Relaxed structures from a DFT study of As substituting for Si at the Σ9 (221)[1-10] symmetric tilt grain boundary in fluorite CoSi2

They can include metastable forms and reference structures, such as a clean host or a free molecule. Learned potentials proposed many of the starting structures, and made any amorphous part.

A slab (AsCo84Si167), relaxed in r2SCAN with the first 42 atoms held:
252
Lattice="11.276 0 0 0 11.276 0 0 0 37.57" pbc="T T F"
Si 0.838 6.887 16.794
Si 4.597 6.887 16.794
Si 8.356 6.887 16.794
Si 2.748 1.218 16.913
Si 6.507 1.218 16.913
Si 10.266 1.218 16.913
Co 0.875 2.453 17.428
Co 4.633 2.453 17.428
Co 8.392 2.453 17.428
Si 2.754 3.601 17.701
Si 6.513 3.601 17.701
Si 10.271 3.601 17.701
Si 0.875 9.292 17.97
Si 4.634 9.292 17.97
Si 8.392 9.292 17.97
Co 2.731 10.625 18.199
Co 6.49 10.625 18.199
Co 10.249 10.625 18.199
Si 0.838 0.519 18.541
Si 4.596 0.519 18.541
Si 8.355 0.519 18.541
Si 1.045 6.157 19.025
Si 4.804 6.157 19.025
Si 8.562 6.157 19.025
Co 2.91 4.987 19.367
Co 6.669 4.987 19.367
Co 10.427 4.987 19.367
Si 1.008 3.654 19.596
Si 4.766 3.654 19.596
Si 8.525 3.654 19.596
Si 2.888 9.239 19.865
Si 6.646 9.239 19.865
Si 10.405 9.239 19.865
Co 1.008 8.091 20.138
Co 4.767 8.091 20.138
Co 8.525 8.091 20.138
Si 2.893 6.856 20.653
Si 6.652 6.856 20.653
Si 10.41 6.856 20.653
Si 1.044 1.249 20.772
Si 4.803 1.249 20.772
Si 8.562 1.249 20.772
Si 2.747 5.026 6.491
Si 6.506 5.026 6.491
Si 10.264 5.026 6.491
Co 0.867 6.329 6.803
Co 4.626 6.329 6.803
Co 8.384 6.329 6.803
Si 2.747 7.517 7.316
Si 6.506 7.517 7.316
Si 10.264 7.517 7.316
Si 0.867 1.933 7.374
Si 4.626 1.933 7.374
Si 8.384 1.933 7.374
Co 2.746 3.151 7.701
Co 6.504 3.151 7.702
Co 10.263 3.151 7.701
Si 0.866 4.427 8.098
Si 4.625 4.427 8.098
Si 8.384 4.427 8.098
Si 2.746 10.046 8.155
Si 6.504 10.046 8.155
Si 10.263 10.046 8.155
Co 0.866 11.249 8.526
Co 4.625 11.249 8.526
Co 8.383 11.249 8.526
Si 2.745 1.251 8.993
Si 6.504 1.251 8.993
Si 10.263 1.251 8.993
Si 0.868 6.909 9.007
Si 4.627 6.909 9.007
Si 8.386 6.909 9.007
Co 2.747 8.149 9.488
Co 6.506 8.149 9.488
Co 10.265 8.149 9.488
Si 2.745 3.779 9.894
Si 6.504 3.779 9.894
Si 10.262 3.779 9.894
Si 0.867 9.399 9.897
Si 4.625 9.399 9.897
Si 8.384 9.399 9.897
Co 0.865 5.032 10.329
Co 4.624 5.032 10.329
Co 8.382 5.032 10.329
Si 0.863 0.621 10.74
Si 4.622 0.621 10.74
Si 8.381 0.621 10.74
Si 2.743 6.265 10.802
Si 6.502 6.265 10.802
Si 10.261 6.265 10.802
Co 2.741 1.881 11.198
Co 6.5 1.881 11.198
Co 10.259 1.881 11.197
Si 0.861 3.138 11.652
Si 4.62 3.138 11.652
Si 8.378 3.138 11.652
Si 2.74 8.771 11.698
Si 6.499 8.771 11.698
Si 10.258 8.771 11.698
Co 0.862 10.029 12.105
Co 4.62 10.029 12.105
Co 8.379 10.029 12.105
Si 2.74 0.002 12.517
Si 6.499 0.002 12.517
Si 10.258 0.002 12.517
Si 0.86 5.642 12.553
Si 4.619 5.642 12.553
Si 8.377 5.642 12.553
Co 2.738 6.887 13.025
Co 6.497 6.887 13.025
Co 10.256 6.887 13.025
Si 2.738 2.52 13.41
Si 6.496 2.52 13.41
Si 10.255 2.52 13.41
Si 0.857 8.156 13.439
Si 4.616 8.156 13.439
Si 8.374 8.156 13.439
Co 0.856 3.772 13.886
Co 4.615 3.772 13.886
Co 8.374 3.772 13.886
Si 0.859 10.638 14.316
Si 4.617 10.638 14.316
Si 8.376 10.638 14.316
Si 2.734 5.018 14.365
Si 6.492 5.018 14.365
Si 10.251 5.018 14.365
Co 2.738 0.628 14.717
Co 6.497 0.627 14.717
Co 10.255 0.628 14.717
Si 0.858 1.861 15.167
Si 4.617 1.861 15.167
Si 8.375 1.861 15.167
Si 2.726 7.504 15.214
Si 6.485 7.504 15.214
Si 10.244 7.504 15.214
Co 0.852 8.763 15.686
Co 4.61 8.763 15.686
Co 8.369 8.763 15.686
Si 2.732 10.016 16.049
Si 6.491 10.016 16.049
Si 10.25 10.016 16.049
Si 0.854 4.34 16.06
Si 4.613 4.34 16.06
Si 8.371 4.34 16.06
Co 2.722 5.629 16.667
Co 6.481 5.629 16.667
Co 10.239 5.629 16.667
Co 2.923 11.27 20.892
Co 6.68 11.266 20.899
Co 10.438 11.27 20.893
Si 2.91 4.377 21.518
Si 6.669 4.376 21.517
Si 10.427 4.377 21.518
Si 1.032 9.979 21.503
Si 4.789 9.977 21.507
Si 8.55 9.977 21.507
Co 1.033 3.124 21.881
Co 4.792 3.123 21.881
Co 8.55 3.123 21.881
Si 2.918 1.864 22.354
Si 6.677 1.864 22.353
Si 10.436 1.863 22.354
Si 1.027 7.5 22.399
Si 4.785 7.497 22.4
Si 8.545 7.497 22.4
Co 6.666 6.263 22.846
Co 2.907 6.264 22.85
Co 10.425 6.264 22.85
Si 2.913 10.653 23.198
Si 6.673 10.65 23.202
Si 10.433 10.653 23.199
Si 1.03 4.998 23.255
Si 4.788 4.999 23.252
Si 8.548 4.998 23.251
Co 1.036 9.411 23.672
Co 4.792 9.406 23.681
Co 8.555 9.406 23.681
Si 1.038 2.516 24.129
Si 4.795 2.514 24.128
Si 8.557 2.514 24.128
Si 2.911 8.154 24.166
Si 6.673 8.154 24.156
Si 10.436 8.154 24.166
Co 2.916 1.245 24.543
Co 6.676 1.244 24.54
Co 10.437 1.245 24.543
Si 6.676 5.636 25.043
Si 1.039 11.269 25.024
Si 4.797 11.274 25.016
Si 8.556 11.274 25.017
Si 2.915 5.641 25.052
Si 10.438 5.641 25.052
Co 1.039 4.388 25.466
Co 4.796 4.39 25.464
Co 8.559 4.39 25.463
Si 2.918 3.127 25.873
Si 6.678 3.129 25.86
Si 10.438 3.127 25.873
Si 1.04 8.778 25.897
Si 4.795 8.769 25.914
Si 8.56 8.769 25.914
Co 2.914 7.517 26.381
Co 6.679 7.51 26.367
Co 10.444 7.517 26.381
Si 2.92 0.614 26.762
Si 6.68 0.616 26.762
Si 10.441 0.614 26.763
Si 1.041 6.249 26.838
Si 4.798 6.256 26.827
Si 8.561 6.256 26.827
Co 1.044 10.653 27.248
Co 4.801 10.659 27.24
Co 8.563 10.659 27.24
Si 1.044 3.763 27.675
Si 4.8 3.754 27.668
Si 8.564 3.754 27.668
Si 2.926 9.406 27.698
Si 6.682 9.407 27.671
Si 10.439 9.406 27.697
Co 2.922 2.497 28.084
Co 6.684 2.509 28.067
Co 10.444 2.497 28.084
Si 1.046 1.26 28.564
Si 4.809 1.262 28.555
Si 8.559 1.262 28.556
Si 2.926 6.887 28.567
Si 6.682 6.884 28.573
Si 10.437 6.887 28.566
Co 4.797 5.608 29.045
Co 8.566 5.609 29.045
Co 1.044 5.605 29.058
Si 2.93 4.393 29.383
Si 6.683 4.401 29.409
Si 10.435 4.393 29.383
Si 1.045 10.067 29.465
Si 4.796 10.051 29.467
Si 8.57 10.051 29.468
Co 2.916 8.773 29.898
Co 6.683 8.784 29.865
Co 10.45 8.773 29.897
Si 6.684 1.892 30.242
Si 4.818 7.569 30.187
Si 8.549 7.569 30.186
Si 2.929 1.859 30.253
Si 10.438 1.859 30.253
As 1.046 7.494 30.442
Co 1.045 0.671 30.769
Co 4.816 0.687 30.76
Co 8.55 0.687 30.762
Si 2.937 10.678 31.073
Si 6.684 10.652 31.068
Si 10.43 10.677 31.073
